Relaxed point defects in ScLuC (R3)

Each is one defect in a periodic cell, named by the atoms that it adds and removes. Nearby atoms may have rearranged, and its site needn't be the most stable one. Unless it was free, the lattice is the bulk crystal's, which may come from another functional.

O in place of one C atom (C27Lu28OSc28), relaxed in r2SCAN:
84
Lattice="0 10.4108 5.5819 9.016 -5.2054 5.5819 9.016 5.2054 -5.5819" pbc="T T T"
C 4.508 2.602 -2.779
C 13.525 2.603 -2.779
C 9.016 10.411 -2.779
Lu 8.336 1.99 -1.327
Sc 11.703 2.942 -1.292
Sc 5.712 4.01 -1.292
Lu 12.141 6.224 -1.327
Lu 6.572 7.402 -1.327
Sc 9.633 8.664 -1.292
Sc 9.016 5.205 -1.225
C 3.205 1.098 0.04
C 12.21 1.087 0.028
C 6.48 2.246 0.045
C 15.479 2.226 0.04
C 9.656 3.37 0.025
C 3.853 4.498 0.028
C 12.847 4.489 0.045
C 7.107 5.569 0.025
C 10.286 6.677 0.025
C 7.721 8.881 0.045
C 10.985 10.03 0.028
C 8.365 12.292 0.04
Sc 3.903 -0.856 1.295
Sc 12.915 -0.868 1.29
Lu 6.987 0.38 1.333
Lu 16.004 0.363 1.318
Lu 10.342 1.54 1.314
Lu 1.328 1.574 1.318
Lu 4.507 2.614 1.329
Lu 13.515 2.596 1.329
Sc 7.792 3.798 1.284
Sc 16.822 3.808 1.295
Sc 10.847 4.849 1.284
Sc 1.807 4.866 1.29
Lu 5.179 5.89 1.314
Lu 14.209 5.86 1.333
Sc 8.409 6.969 1.284
Lu 11.527 8.186 1.314
Lu 5.852 9.375 1.333
Lu 9.027 10.406 1.329
Sc 12.326 11.618 1.29
Sc 6.323 12.665 1.295
Lu 9.716 13.679 1.318
O 9.016 5.205 2.791
Lu 8.327 -3.233 4.262
Sc 11.701 -2.253 4.294
Sc 5.71 -1.201 4.3
Lu 12.145 1.027 4.25
Lu 6.529 2.199 4.267
Sc 9.623 3.432 4.305
Lu 3.833 4.585 4.25
Lu 12.863 4.555 4.267
Sc 16.217 5.546 4.3
Sc 7.176 5.567 4.305
Sc 1.215 6.609 4.294
Sc 10.249 6.618 4.305
Lu 16.668 8.828 4.262
Lu 7.656 8.863 4.267
Lu 2.053 10.021 4.262
Lu 11.07 10.005 4.25
Sc 5.12 11.272 4.3
Sc 14.132 11.259 4.294
Sc 9.006 0.005 4.351
Sc 4.517 7.815 4.351
Sc 13.525 7.797 4.351
C 9.67 -1.846 5.547
C 10.28 1.514 5.541
C 5.187 5.957 5.541
C 11.581 8.145 5.541
C 2.582 8.165 5.547
C 14.796 9.298 5.547
C 7.074 0.361 5.559
C 7.718 3.723 5.556
C 10.949 4.822 5.556
C 14.182 5.946 5.559
C 8.382 7.071 5.556
C 5.792 9.309 5.559
Sc 8.403 1.738 6.882
Lu 11.485 2.983 6.905
Lu 5.857 4.178 6.905
Lu 9.016 5.205 6.904
Sc 12.325 6.408 6.882
Sc 6.32 7.47 6.882
Lu 9.706 8.455 6.905
